Relaxed point defects in CdZn3S4 (I-42m)

Each is one defect in a periodic cell, named by the atoms that it adds and removes. Nearby atoms may have rearranged, and its site needn't be the most stable one. Unless it was free, the lattice is the bulk crystal's, which may come from another functional.

One S vacancy (Cd6S23Zn18, charge +2), loosely relaxed in r2SCAN+rVV10:
47
Lattice="2.7471 -8.2412 -5.4679 2.7471 8.2412 -5.4679 8.2412 -2.7471 5.4679" pbc="T T T"
Zn 5.514 -2.757 -8.253
Zn 8.553 -0.377 -7.861
Zn 5.132 3.059 -7.879
S 4.172 -4.182 -6.948
S 6.761 -1.314 -6.887
S 4.211 1.257 -6.915
Zn 5.792 -5.197 -5.799
Cd 2.767 -2.679 -5.495
Cd 8.224 -2.794 -5.393
Zn 5.522 0.028 -5.434
Zn 10.966 -0.005 -5.432
Cd 8.242 2.744 -5.438
Zn 5.492 5.464 -5.437
S 6.716 -4.272 -3.986
S 12.28 -4.193 -4.007
S 4.205 -1.269 -4.042
S 9.679 -1.289 -4.03
S 6.806 1.298 -4.019
S 4.21 4.174 -4.031
Zn 8.279 -5.529 -2.759
Zn 5.469 -2.704 -2.752
Zn 2.737 0.008 -2.77
Zn 10.951 -2.736 -2.75
Zn 8.247 0.008 -2.721
Zn 5.536 2.748 -2.736
S 9.506 -9.48 -1.451
S 9.508 -4.036 -1.469
S 6.957 -1.473 -1.466
S 4.062 1.42 -1.467
S 6.954 -6.941 -1.435
S 4.056 -4.037 -1.436
S 1.511 -1.482 -1.45
S 9.551 1.467 -1.442
S 6.955 4.059 -1.424
Cd 10.729 5.231 -0.299
Zn 8.237 -2.747 -0.024
Cd 5.558 0.008 -0.02
Cd 10.961 -0.018 0.017
Zn 8.246 2.74 -0.01
S 9.535 -6.903 1.384
S 6.959 -4.026 1.432
S 4.077 -1.459 1.392
S 9.522 -1.474 1.43
S 6.973 1.452 1.425
Zn 8.228 -5.483 2.705
Zn 5.502 -2.762 2.709
Zn 8.251 -0.022 2.694

One S vacancy (Cd6S23Zn18, charge -2), relaxed in r2SCAN+rVV10:
47
Lattice="2.7471 -8.2412 -5.4679 2.7471 8.2412 -5.4679 8.2412 -2.7471 5.4679" pbc="T T T"
Zn 5.328 2.516 -8.481
Zn 5.46 -2.776 -8.111
S 6.813 -1.153 -7.081
S 4.318 -4.384 -6.776
S 4.095 1.284 -6.833
Cd 8.153 -2.651 -5.582
Cd 2.795 -2.871 -5.491
Zn 5.497 -0.041 -5.532
Zn 5.63 -6.063 -5.067
Cd 2.985 -7.564 -4.779
S 6.808 -4.206 -4.089
S 9.695 -1.323 -4.055
S 6.808 1.275 -4.081
S 12.362 -4.193 -4.048
S 4.194 -1.325 -4.05
S 4.2 4.206 -4.027
Zn 5.668 -7.832 -3.377
Zn 5.457 -2.832 -2.768
Zn 11.018 -2.802 -2.761
Zn 8.257 -0.014 -2.761
Zn 5.523 2.744 -2.775
Zn 8.24 -5.481 -2.737
Zn 2.727 -0.052 -2.699
S 3.91 -4.159 -1.597
S 6.927 -6.961 -1.5
S 6.956 -1.511 -1.488
S 4.108 1.416 -1.519
S 9.568 -9.568 -1.365
S 9.563 -4.074 -1.424
S 9.5 1.476 -1.435
S 6.94 4.045 -1.43
S 1.353 -1.287 -1.276
Cd 5.461 -5.476 -0.093
Zn 2.699 -2.769 -0.108
Zn 8.231 -8.219 -0.029
Zn 8.251 -2.766 -0.014
Cd 5.517 -0.039 -0.011
Zn 8.255 2.794 0.041
Cd 10.93 0.027 0.056
S 6.906 -4.034 1.403
S 4.075 -1.579 1.364
S 9.408 -6.835 1.461
S 9.502 -1.476 1.458
S 6.972 1.437 1.452
Zn 8.23 -5.351 2.83
Zn 5.529 -2.72 2.776
Zn 8.251 -0.01 2.83

One S vacancy (Cd6S23Zn18, charge +1, atomic moments summing to 0.4 μB), relaxed in r2SCAN+rVV10:
47
Lattice="2.7471 -8.2412 -5.4679 2.7471 8.2412 -5.4679 8.2412 -2.7471 5.4679" pbc="T T T"
Zn 5.46 -2.744 -8.275
Zn 8.434 -0.296 -8.006
Zn 5.207 2.93 -8.032
S 4.159 -4.201 -6.962
S 6.75 -1.327 -6.904
S 4.18 1.25 -6.923
Zn 5.597 -5.388 -5.694
Zn 5.496 0.008 -5.462
Zn 10.973 -0.028 -5.48
Cd 8.231 2.734 -5.46
Cd 8.207 -2.808 -5.419
Cd 3.052 -7.929 -5.212
S 12.374 -4.112 -4.109
S 4.177 -1.288 -4.056
S 6.689 -4.301 -4.027
S 9.677 -1.307 -4.044
S 6.785 1.283 -4.035
S 4.213 4.194 -4.036
Zn 8.261 -5.541 -2.781
Zn 10.982 -2.792 -2.8
Zn 5.458 -2.733 -2.773
Zn 2.696 -0.044 -2.741
Zn 8.248 -0.003 -2.738
Zn 5.511 2.745 -2.742
S 6.928 -6.961 -1.471
S 4.026 -4.069 -1.475
S 9.504 -4.048 -1.491
S 6.943 -1.486 -1.479
S 4.041 1.405 -1.476
S 9.546 1.451 -1.45
S 9.578 -9.565 -1.366
S 1.423 -1.407 -1.361
S 6.95 4.04 -1.434
Cd 10.978 -5.469 -0.039
Zn 2.738 -2.75 -0.017
Zn 8.24 -2.753 -0.028
Cd 5.549 0.01 -0.019
Cd 10.967 -0.011 0.022
Zn 8.31 2.789 -0.018
S 9.486 -6.897 1.395
S 6.948 -4.043 1.415
S 4.102 -1.489 1.401
S 9.514 -1.473 1.431
S 6.994 1.468 1.403
Zn 8.19 -0.047 2.721
Zn 8.228 -5.43 2.769
Zn 5.556 -2.768 2.769

One S vacancy (Cd6S23Zn18, charge -1, atomic moments summing to 0.6 μB), loosely relaxed in r2SCAN+rVV10:
47
Lattice="2.7471 -8.2412 -5.4679 2.7471 8.2412 -5.4679 8.2412 -2.7471 5.4679" pbc="T T T"
Zn 5.337 2.62 -8.409
Zn 5.479 -2.759 -8.149
S 6.831 -1.166 -7.058
S 4.143 1.28 -6.888
S 4.309 -4.354 -6.796
Cd 8.143 -2.714 -5.556
Cd 2.786 -2.83 -5.51
Zn 5.506 -0.032 -5.522
Zn 5.45 -5.962 -5.157
Cd 3.107 -7.629 -4.86
S 6.748 -4.275 -4.09
S 12.412 -4.13 -4.07
S 4.197 -1.318 -4.056
S 9.671 -1.327 -4.069
S 6.791 1.279 -4.061
S 4.208 4.196 -4.019
Zn 5.494 -7.979 -3.204
Zn 5.46 -2.824 -2.772
Zn 11.009 -2.792 -2.782
Zn 8.252 -0.01 -2.756
Zn 8.242 -5.494 -2.749
Zn 2.734 -0.051 -2.699
Zn 5.504 2.735 -2.736
S 3.926 -4.141 -1.573
S 6.889 -6.966 -1.539
S 9.555 -4.065 -1.451
S 6.957 -1.517 -1.495
S 4.072 1.41 -1.443
S 9.519 1.465 -1.437
S 6.949 4.039 -1.424
S 9.606 -9.574 -1.325
S 1.366 -1.314 -1.292
Zn 8.196 -8.238 -0.058
Cd 5.463 -5.484 -0.064
Zn 2.712 -2.76 -0.076
Zn 8.256 -2.763 -0.015
Cd 5.565 -0.029 -0.008
Cd 10.964 0.011 0.031
Zn 8.303 2.813 0.032
S 9.418 -6.861 1.413
S 6.911 -4.028 1.409
S 4.082 -1.518 1.381
S 9.523 -1.474 1.449
S 7.008 1.46 1.453
Zn 8.229 -5.377 2.815
Zn 5.536 -2.717 2.796
Zn 8.254 -0.016 2.816

One Cd vacancy (Cd5S24Zn18, charge -2), relaxed in r2SCAN+rVV10:
47
Lattice="2.7471 -8.2412 -5.4679 2.7471 8.2412 -5.4679 8.2412 -2.7471 5.4679" pbc="T T T"
Zn 5.427 -2.682 -8.271
S 4.223 -4.204 -6.922
S 6.786 -1.291 -6.907
S 4.206 1.296 -6.908
Cd 2.748 -2.777 -5.47
Cd 8.249 -2.748 -5.479
Zn 5.49 -0.004 -5.477
Cd 2.751 2.757 -5.466
Zn 5.406 -5.58 -5.43
S 4.085 -6.915 -4.152
S 6.776 -4.219 -4.053
S 12.399 -4.09 -4.15
S 4.189 -1.287 -4.02
S 9.7 -1.303 -4.021
S 6.793 1.295 -4.037
S 4.207 4.213 -4.028
Zn 5.434 -8.187 -2.819
Zn 2.808 -5.566 -2.832
Zn 11.076 -2.811 -2.808
Zn 8.241 -5.504 -2.736
Zn 5.49 -2.763 -2.742
Zn 2.673 -0.056 -2.655
Zn 8.259 -0.001 -2.735
Zn 5.497 2.764 -2.732
S 4.016 -4.045 -1.456
S 9.546 -4.032 -1.454
S 6.952 -6.975 -1.445
S 6.945 -1.456 -1.438
S 4.038 1.463 -1.447
S 9.525 1.464 -1.439
S 6.968 4.028 -1.435
S 9.632 -9.64 -1.319
S 1.355 -1.35 -1.322
Zn 2.691 -2.683 -0.056
Zn 8.302 -8.309 -0.044
Cd 5.508 -5.482 -0.015
Zn 8.255 -2.748 0.001
Cd 5.479 0.011 0.023
Zn 8.311 2.807 0.066
S 6.956 -4.039 1.436
S 4.045 -1.472 1.446
S 9.536 -1.445 1.439
S 6.971 1.451 1.45
S 9.515 -6.945 1.45
Zn 8.313 -5.431 2.81
Zn 5.56 -2.683 2.802
Zn 8.181 -0.065 2.828

One Cd vacancy (Cd5S24Zn18, charge -1, atomic moments summing to 0.7 μB), relaxed in r2SCAN+rVV10:
47
Lattice="2.7471 -8.2412 -5.4679 2.7471 8.2412 -5.4679 8.2412 -2.7471 5.4679" pbc="T T T"
Zn 5.428 -2.67 -8.272
S 4.23 -4.195 -6.924
S 6.782 -1.295 -6.903
S 4.205 1.288 -6.907
Cd 2.751 -2.77 -5.475
Cd 8.241 -2.755 -5.472
Zn 5.489 -0.003 -5.473
Cd 2.757 2.758 -5.475
Zn 5.409 -5.57 -5.421
S 4.079 -6.914 -4.157
S 12.41 -4.076 -4.172
S 6.772 -4.223 -4.04
S 4.189 -1.289 -4.018
S 9.707 -1.309 -4.022
S 6.79 1.295 -4.036
S 4.2 4.215 -4.023
Zn 5.416 -8.194 -2.803
Zn 2.805 -5.575 -2.807
Zn 11.081 -2.819 -2.802
Zn 8.246 -5.501 -2.732
Zn 5.492 -2.756 -2.736
Zn 2.692 -0.037 -2.67
Zn 8.256 -0.002 -2.74
Zn 5.493 2.759 -2.731
S 9.548 -4.031 -1.452
S 9.613 -9.597 -1.373
S 6.963 -6.991 -1.45
S 4.003 -4.031 -1.448
S 6.948 -1.452 -1.439
S 1.372 -1.373 -1.355
S 4.035 1.467 -1.44
S 9.518 1.462 -1.436
S 6.962 4.019 -1.428
Zn 8.299 -8.3 -0.004
Cd 5.499 -5.492 -0.018
Zn 2.69 -2.688 -0.014
Zn 8.251 -2.748 -0.003
Cd 5.483 0.013 0.015
Zn 8.315 2.806 0.072
S 6.951 -4.043 1.433
S 9.546 -1.452 1.43
S 9.531 -6.945 1.459
S 4.046 -1.462 1.459
S 6.97 1.451 1.451
Zn 8.28 -5.45 2.801
Zn 5.542 -2.719 2.797
Zn 8.229 -0.042 2.788

One Zn vacancy (Cd6S24Zn17, charge -2), loosely relaxed in r2SCAN+rVV10:
47
Lattice="2.7471 -8.2412 -5.4679 2.7471 8.2412 -5.4679 8.2412 -2.7471 5.4679" pbc="T T T"
Zn 5.497 -2.746 -8.213
S 4.26 1.301 -6.971
S 4.214 -4.203 -6.901
S 6.787 -1.296 -6.914
Cd 2.826 2.693 -5.553
Cd 8.235 -2.735 -5.463
Zn 5.429 0.023 -5.518
Cd 2.8 -8.169 -5.389
Zn 5.469 -5.552 -5.427
Cd 2.701 -2.826 -5.374
S 6.798 1.289 -4.056
S 4.207 4.207 -4.053
S 4.19 -6.728 -3.981
S 6.795 -4.194 -4.031
S 12.274 -4.198 -4.038
S 4.211 -1.298 -4.028
S 9.697 -1.312 -4.022
Zn 5.45 -8.193 -2.798
Zn 5.501 2.744 -2.766
Zn 8.214 -5.498 -2.708
Zn 5.454 -2.775 -2.672
Zn 11.03 -2.727 -2.655
Zn 2.741 -0.02 -2.736
Zn 8.252 0.006 -2.746
S 3.982 -4.042 -1.506
S 4.047 1.462 -1.454
S 9.517 -9.526 -1.418
S 6.93 -6.967 -1.433
S 9.539 -4.067 -1.421
S 1.427 -1.439 -1.432
S 6.968 -1.449 -1.438
S 9.528 1.458 -1.432
S 6.948 4.034 -1.442
Cd 5.426 -5.428 -0.085
Zn 2.806 -2.762 -0.063
Zn 8.253 -2.753 0.001
Cd 5.485 -0.01 -0.002
Zn 8.248 2.745 -0.001
Zn 8.257 -8.17 0.054
S 6.935 -4.036 1.429
S 4.04 -1.454 1.447
S 9.545 -1.432 1.43
S 6.94 1.455 1.445
S 9.54 -6.999 1.506
Zn 8.271 -5.526 2.674
Zn 5.506 -2.739 2.732
Zn 8.241 -0.005 2.756

One Zn vacancy (Cd6S24Zn17, charge -1, atomic moments summing to 0.7 μB), relaxed in r2SCAN+rVV10:
47
Lattice="2.7471 -8.2412 -5.4679 2.7471 8.2412 -5.4679 8.2412 -2.7471 5.4679" pbc="T T T"
Zn 5.495 -2.752 -8.214
S 4.277 1.315 -7.005
S 4.216 -4.207 -6.897
S 6.781 -1.296 -6.913
Cd 2.832 2.681 -5.551
Cd 8.232 -2.742 -5.462
Zn 5.433 0.036 -5.519
Cd 2.778 -8.184 -5.399
Zn 5.475 -5.54 -5.427
Cd 2.726 -2.807 -5.393
S 6.791 1.293 -4.053
S 4.206 4.203 -4.052
S 4.207 -6.757 -3.992
S 6.791 -4.191 -4.021
S 12.273 -4.204 -4.036
S 4.216 -1.284 -4.035
S 9.694 -1.314 -4.019
Zn 5.461 -8.216 -2.763
Zn 5.494 2.745 -2.756
Zn 8.221 -5.496 -2.712
Zn 5.458 -2.764 -2.673
Zn 11.029 -2.733 -2.654
Zn 2.748 -0.007 -2.741
Zn 8.249 0.007 -2.745
S 3.968 -4.045 -1.536
S 9.52 -9.524 -1.429
S 6.931 -6.956 -1.423
S 9.536 -4.063 -1.416
S 6.97 -1.451 -1.438
S 1.447 -1.436 -1.424
S 4.044 1.46 -1.441
S 9.53 1.452 -1.426
S 6.949 4.038 -1.446
Cd 5.407 -5.423 -0.082
Zn 2.806 -2.78 -0.051
Zn 8.249 -8.202 0.047
Zn 8.25 -2.752 0.006
Cd 5.495 -0.008 -0.001
Zn 8.244 2.747 0
S 6.937 -4.049 1.429
S 4.035 -1.455 1.441
S 9.547 -1.437 1.426
S 6.942 1.459 1.445
S 9.513 -6.967 1.483
Zn 8.256 -5.508 2.727
Zn 5.503 -2.742 2.731
Zn 8.248 -0.001 2.743

One interstitial S atom (Cd6S25Zn18, charge -2), loosely relaxed in r2SCAN+rVV10:
49
Lattice="2.7471 -8.2412 -5.4679 2.7471 8.2412 -5.4679 8.2412 -2.7471 5.4679" pbc="T T T"
Zn 5.509 -2.761 -8.232
S 4.247 -4.243 -6.967
S 4.191 1.289 -6.954
S 6.796 -1.305 -6.921
Zn 5.471 -5.579 -5.524
Cd 8.257 -2.803 -5.464
Zn 5.487 0.01 -5.497
Zn 5.536 5.413 -5.392
Cd 8.209 2.845 -5.301
S 4.205 -1.384 -4.167
S 4.175 -6.846 -4.064
S 12.277 -4.254 -4.075
S 6.664 -4.193 -4.114
S 9.707 -1.293 -4.079
S 6.751 1.283 -4.027
S 4.197 4.134 -4.015
S 9.385 -6.376 -3.546
Zn 2.738 -5.504 -2.777
Zn 5.388 -2.808 -2.838
Zn 10.983 -2.771 -2.793
Zn 5.508 -8.243 -2.739
Zn 8.262 0.019 -2.674
Zn 5.478 2.7 -2.694
Zn 8.269 5.443 -2.677
Zn 7.923 -5.177 -2.451
Zn 3.055 -0.225 -2.541
S 9.747 1.651 -1.81
S 6.778 -1.531 -1.632
S 9.556 -9.504 -1.479
S 4.015 -4.093 -1.441
S 9.457 -3.782 -1.354
S 1.553 -1.551 -1.37
S 6.985 3.95 -1.405
S 6.8 -6.914 -1.312
S 4.187 1.381 -1.291
Cd 10.965 -5.434 -0.263
Zn 8.25 -8.218 -0.042
Cd 10.889 -0.009 -0.038
Zn 8.325 -2.343 0.082
Zn 8.168 2.523 0.095
Cd 5.706 0.102 0.268
S 8.322 0.188 0.291
S 9.665 -6.925 1.275
S 7.02 -3.851 1.356
S 4.088 -1.475 1.473
S 9.916 -1.727 1.752
Zn 8.432 -5.347 2.487
Zn 8.307 0.003 2.589
Cd 8.227 -2.808 5.378

One interstitial S atom (Cd6S25Zn18, charge -1, atomic moments summing to 0.7 μB), loosely relaxed in r2SCAN+rVV10:
49
Lattice="2.7471 -8.2412 -5.4679 2.7471 8.2412 -5.4679 8.2412 -2.7471 5.4679" pbc="T T T"
Zn 5.515 -2.775 -8.2
Zn 8.265 -0.047 -8.171
Zn 5.504 2.704 -8.171
S 6.833 -1.358 -6.883
S 4.164 1.302 -6.885
S 4.318 -4.258 -6.848
Cd 8.272 -2.96 -5.451
Cd 2.807 -2.78 -5.531
Zn 5.509 -0.015 -5.527
Zn 11.026 -0.039 -5.459
Zn 5.585 -5.556 -5.399
Cd 8.233 2.737 -5.404
Zn 5.496 5.454 -5.4
Cd 2.782 8.189 -5.446
S 8.913 -5.791 -4.496
S 9.704 -1.363 -4.088
S 4.239 -1.329 -4.092
S 4.224 -6.833 -3.994
S 12.294 -4.234 -4.026
S 6.761 1.256 -4.05
S 4.169 4.154 -4.041
S 6.568 -4.068 -3.936
Zn 11.007 -2.759 -2.751
Zn 8.271 -0.025 -2.792
Zn 5.493 2.727 -2.733
Zn 5.381 -2.668 -2.647
Zn 2.92 -0.176 -2.632
Zn 8.038 -5.3 -2.52
S 9.633 1.528 -1.701
S 7.045 4.107 -1.646
S 6.965 -1.47 -1.493
S 9.582 -9.56 -1.432
S 6.946 -6.977 -1.378
S 4.012 -4.066 -1.383
S 9.576 -4.015 -1.399
S 1.491 -1.526 -1.402
S 4.064 1.407 -1.444
Zn 8.299 2.767 -0.103
Zn 8.304 -2.674 -0.025
Cd 10.796 0.032 0.01
Cd 5.666 0.086 0.086
S 8.116 0.611 0.917
S 7.017 -4.006 1.346
S 9.631 -6.987 1.377
S 4.089 -1.389 1.379
S 9.772 -1.765 1.508
Zn 8.363 -5.457 2.589
Zn 5.576 -2.686 2.607
Zn 8.547 -0.274 2.904

One interstitial Cd atom (Cd7S24Zn18, charge +2), relaxed in r2SCAN+rVV10:
49
Lattice="2.7471 -8.2412 -5.4679 2.7471 8.2412 -5.4679 8.2412 -2.7471 5.4679" pbc="T T T"
Zn 5.514 -2.72 -8.183
Zn 8.234 0.004 -8.179
S 4.24 -4.162 -6.878
S 6.794 -1.28 -6.894
S 4.246 1.252 -6.945
Cd 2.751 -2.744 -5.453
Cd 8.247 -2.728 -5.479
Zn 5.511 -0.009 -5.476
Cd 3.006 2.756 -5.467
Cd 2.782 -8.215 -5.426
Zn 5.488 -5.467 -5.443
S 6.767 1.315 -4.05
S 4.24 -6.769 -4.013
S 6.799 -4.17 -4.04
S 12.319 -4.176 -4.002
S 4.209 -1.277 -4.04
S 9.727 -1.309 -4.045
S 4.24 4.251 -3.984
Zn 8.252 0.005 -2.924
Zn 5.386 -2.825 -2.817
Zn 2.779 -5.497 -2.734
Zn 10.996 -2.743 -2.738
Zn 5.53 2.77 -2.737
Zn 8.119 -5.415 -2.635
Zn 2.865 -0.051 -2.647
S 9.554 -4.046 -1.452
S 6.906 -1.484 -1.471
S 4.031 1.536 -1.456
S 9.59 1.506 -1.473
S 6.953 4.064 -1.451
S 9.528 -9.552 -1.399
S 6.952 -6.964 -1.421
S 4.03 -4.038 -1.418
S 1.487 -1.423 -1.414
Zn 8.25 -8.23 0.006
Cd 5.5 -5.494 -0.006
Zn 8.248 -2.899 0.008
Zn 2.76 -2.741 0.004
Cd 5.271 0.038 0.038
Cd 8.247 0.023 0.006
Zn 8.262 2.939 0.007
S 9.56 -6.964 1.439
S 6.948 -4.061 1.466
S 4.026 -1.482 1.485
S 9.584 -1.474 1.482
S 6.926 1.514 1.503
Zn 8.388 -5.418 2.661
Zn 5.52 -2.74 2.745
Zn 8.255 0.007 2.952

One interstitial Cd atom (Cd7S24Zn18, charge +1, atomic moments summing to 0.6 μB), relaxed in r2SCAN+rVV10:
49
Lattice="2.7471 -8.2412 -5.4679 2.7471 8.2412 -5.4679 8.2412 -2.7471 5.4679" pbc="T T T"
Zn 5.511 -2.735 -8.194
Zn 8.233 0.01 -8.179
S 4.238 -4.185 -6.895
S 6.789 -1.285 -6.898
S 4.232 1.265 -6.934
Cd 2.777 -8.23 -5.451
Zn 5.495 -5.501 -5.469
Cd 8.24 -2.735 -5.459
Zn 5.503 -0.009 -5.472
Cd 2.92 2.755 -5.464
Cd 8.241 2.764 -5.441
Zn 5.519 5.48 -5.448
S 6.771 -4.196 -4.058
S 4.198 -1.299 -4.062
S 4.225 -6.775 -4.02
S 12.309 -4.183 -4.012
S 9.718 -1.296 -4.035
S 6.765 1.308 -4.038
S 4.24 4.222 -3.985
S 9.619 -6.658 -3.9
Zn 8.248 0.017 -2.857
Zn 5.376 -2.84 -2.829
Zn 2.757 -5.498 -2.744
Zn 10.993 -2.743 -2.735
Zn 5.536 2.763 -2.713
Zn 8.109 -5.391 -2.623
Zn 2.901 -0.067 -2.629
S 9.653 1.586 -1.55
S 6.844 -1.535 -1.539
S 9.537 -9.531 -1.406
S 6.926 -6.949 -1.4
S 4.016 -4.063 -1.424
S 9.527 -3.998 -1.43
S 1.52 -1.439 -1.394
S 4.083 1.5 -1.422
S 6.962 4.068 -1.433
Zn 8.243 -8.226 0.005
Cd 10.986 -5.481 -0.035
Zn 8.236 -2.8 0.016
Cd 8.264 0.029 0
Zn 8.261 2.87 0.002
Cd 5.369 0.012 0.063
S 9.577 -6.95 1.406
S 6.956 -4.018 1.448
S 4.03 -1.477 1.492
S 9.65 -1.542 1.56
Zn 8.411 -5.384 2.637
Zn 5.526 -2.733 2.758
Zn 8.258 0.009 2.866

One interstitial Zn atom (Cd6S24Zn19, charge +2), loosely relaxed in r2SCAN+rVV10:
49
Lattice="2.7471 -8.2412 -5.4679 2.7471 8.2412 -5.4679 8.2412 -2.7471 5.4679" pbc="T T T"
Zn 5.507 -2.771 -8.232
Zn 8.097 0.007 -8.197
Zn 5.498 2.74 -8.202
S 4.232 -4.191 -6.904
S 6.764 -1.319 -6.914
S 4.23 1.274 -6.934
Zn 5.503 -5.498 -5.484
Cd 2.773 -2.748 -5.465
Cd 8.244 -2.748 -5.49
Zn 5.492 -0.008 -5.485
Cd 2.803 2.744 -5.489
Cd 8.174 2.801 -5.397
Cd 2.816 8.116 -5.371
Zn 11.014 -0.013 -5.344
S 4.192 -6.771 -4.061
S 6.785 -4.206 -4.068
S 4.251 4.227 -4.057
S 12.238 -4.256 -4.033
S 4.225 -1.297 -4.041
S 9.697 -1.326 -4.038
S 6.802 1.255 -4.047
Zn 8.263 -8.272 -2.84
Zn 5.507 -2.753 -2.777
Zn 2.76 -0.022 -2.784
Zn 8.263 -0.018 -2.757
Zn 5.496 2.715 -2.794
Zn 8.247 -5.34 -2.735
Zn 11.003 -2.746 -2.737
Zn 11.001 2.72 -2.723
Zn 8.254 5.316 -2.734
S 4.077 -4.05 -1.473
S 1.471 -1.451 -1.467
S 7 -1.516 -1.492
S 9.544 1.423 -1.454
S 3.995 1.486 -1.503
S 9.564 -9.568 -1.428
S 6.963 -6.956 -1.433
S 9.567 -4.028 -1.424
S 6.918 3.982 -1.444
Cd 5.501 -0.006 -0.292
Zn 2.722 -2.811 -0.112
Zn 8.295 2.752 -0.086
Zn 8.257 -2.754 -0.01
S 9.566 -6.936 1.448
S 6.993 -4.07 1.421
S 9.571 -1.472 1.388
S 4.085 -1.432 1.438
S 6.918 1.4 1.448
Zn 8.423 -0.03 2.726

S in place of one Cd atom (Cd5S25Zn18, charge +2), loosely relaxed in r2SCAN+rVV10:
48
Lattice="2.7471 -8.2412 -5.4679 2.7471 8.2412 -5.4679 8.2412 -2.7471 5.4679" pbc="T T T"
S 5.516 -0.023 -10.857
Zn 5.619 -2.78 -8.154
Zn 8.321 -0.198 -8.123
Zn 5.302 2.804 -8.131
S 4.18 -4.153 -6.955
S 4.186 1.267 -6.871
S 6.771 -1.29 -6.845
Zn 5.485 -5.473 -5.613
Zn 10.909 0.064 -5.468
Cd 8.236 2.752 -5.453
Cd 8.19 -2.823 -5.406
Zn 5.475 0.004 -5.4
Cd 2.724 2.736 -5.418
Zn 5.566 5.427 -5.42
S 3.974 -7.051 -4.193
S 12.469 -4.054 -4.111
S 9.661 -1.286 -4.067
S 6.668 -4.295 -4.036
S 4.16 -1.296 -4.004
S 6.8 1.29 -4.019
S 4.23 4.176 -4.02
Zn 8.231 -5.495 -2.771
Zn 5.474 -2.745 -2.744
Zn 10.935 -2.638 -2.714
Zn 2.745 0.033 -2.728
Zn 8.235 -0.009 -2.727
Zn 5.537 2.737 -2.721
S 6.894 -6.94 -1.507
S 4.015 -4.085 -1.492
S 9.533 -4.028 -1.506
S 6.948 -1.481 -1.456
S 9.48 -9.426 -1.432
S 4.058 1.444 -1.439
S 9.566 1.442 -1.445
S 6.959 4.072 -1.43
S 1.506 -1.481 -1.346
Zn 8.277 2.761 -0.093
Cd 10.974 -5.449 -0.024
Zn 8.244 -2.756 -0.024
Cd 5.58 0.039 0
S 9.508 -6.902 1.409
S 6.966 -4.037 1.438
S 4.115 -1.462 1.406
S 7.028 1.539 1.427
S 9.507 -1.476 1.453
Zn 8.227 -5.469 2.746
Zn 5.537 -2.751 2.749
Zn 8.248 0.014 2.71

S in place of one Cd atom (Cd5S25Zn18, charge +1, atomic moments summing to 0.7 μB), relaxed in r2SCAN+rVV10:
48
Lattice="2.7471 -8.2412 -5.4679 2.7471 8.2412 -5.4679 8.2412 -2.7471 5.4679" pbc="T T T"
S 5.584 -0.12 -10.545
Zn 8.302 -0.128 -8.163
Zn 5.349 2.809 -8.164
Zn 5.598 -2.791 -8.127
S 4.179 -4.188 -6.929
S 4.181 1.309 -6.861
S 6.806 -1.302 -6.847
Zn 5.459 -5.515 -5.566
Zn 5.495 0.01 -5.452
Cd 8.238 2.733 -5.48
Cd 8.204 -2.819 -5.392
Cd 2.726 2.782 -5.418
S 9.67 -1.279 -4.06
S 4.026 -6.963 -3.994
S 6.684 -4.304 -4.03
S 12.409 -4.07 -3.962
S 4.197 -1.292 -4.048
S 6.786 1.301 -4.028
S 4.229 4.22 -4.033
Zn 8.243 -5.507 -2.756
Zn 5.472 -2.745 -2.75
Zn 2.743 0.006 -2.756
Zn 10.921 -2.623 -2.675
Zn 8.236 0.013 -2.737
Zn 5.504 2.751 -2.735
S 9.517 -9.504 -1.505
S 6.928 -6.959 -1.488
S 4.028 -4.078 -1.483
S 9.529 -4.034 -1.477
S 1.504 -1.503 -1.515
S 6.946 -1.464 -1.464
S 4.037 1.445 -1.445
S 9.554 1.469 -1.449
S 6.944 4.079 -1.444
Zn 8.232 -8.278 -0.071
Zn 8.273 2.796 -0.089
Cd 10.97 -5.476 0.001
Zn 2.758 -2.748 -0.046
Zn 8.234 -2.746 -0.019
Cd 5.561 0.046 0.003
S 9.487 -6.954 1.38
S 6.936 -4.037 1.405
S 9.524 -1.458 1.422
S 4.065 -1.449 1.368
S 7.037 1.547 1.417
Zn 8.229 -5.474 2.698
Zn 5.508 -2.727 2.709
Zn 8.236 -0.011 2.712

S in place of one Zn atom (Cd6S25Zn17, charge +2), relaxed in r2SCAN+rVV10:
48
Lattice="2.7471 -8.2412 -5.4679 2.7471 8.2412 -5.4679 8.2412 -2.7471 5.4679" pbc="T T T"
Zn 5.41 -2.798 -8.24
S 4.2 -4.221 -6.896
S 6.79 -1.29 -6.933
S 4.221 1.299 -6.944
Zn 5.5 -5.495 -5.471
S 5.478 -0.009 -5.486
Cd 8.291 -2.79 -5.432
S 12.287 -4.203 -4.059
S 4.206 -6.792 -4.045
S 6.79 -4.207 -4.036
S 4.182 -1.311 -3.984
S 9.713 -1.294 -4.02
S 6.774 1.287 -4.021
S 4.194 4.226 -4.034
Zn 5.561 -8.164 -2.781
Zn 2.847 -5.427 -2.793
Zn 10.933 -2.839 -2.783
Zn 8.251 -5.496 -2.739
Zn 5.575 -2.784 -2.689
Zn 8.285 -0.076 -2.669
Zn 2.682 0.067 -2.683
Zn 5.404 2.786 -2.687
S 1.463 -1.463 -1.455
S 9.522 1.462 -1.462
S 6.948 4.014 -1.47
S 9.525 -9.527 -1.448
S 6.965 -6.946 -1.422
S 4.037 -3.997 -1.433
S 9.519 -4.038 -1.422
S 6.94 -1.451 -1.408
S 4.036 1.441 -1.421
Zn 8.26 -8.249 -0.004
Cd 5.523 -5.453 -0.043
Cd 10.949 -5.534 -0.034
Zn 8.228 -2.76 0.012
Zn 2.739 -2.714 0.004
Cd 5.49 0.001 0.045
Cd 10.944 0.04 0.035
Zn 8.223 2.729 -0.008
S 6.938 -4.047 1.444
S 9.525 -1.455 1.423
S 6.954 1.46 1.448
S 9.537 -6.967 1.458
S 4.019 -1.461 1.46
Zn 8.246 -5.488 2.723
Zn 5.5 -2.742 2.73
Zn 8.234 -0.004 2.728
Cd 8.241 -2.742 5.435
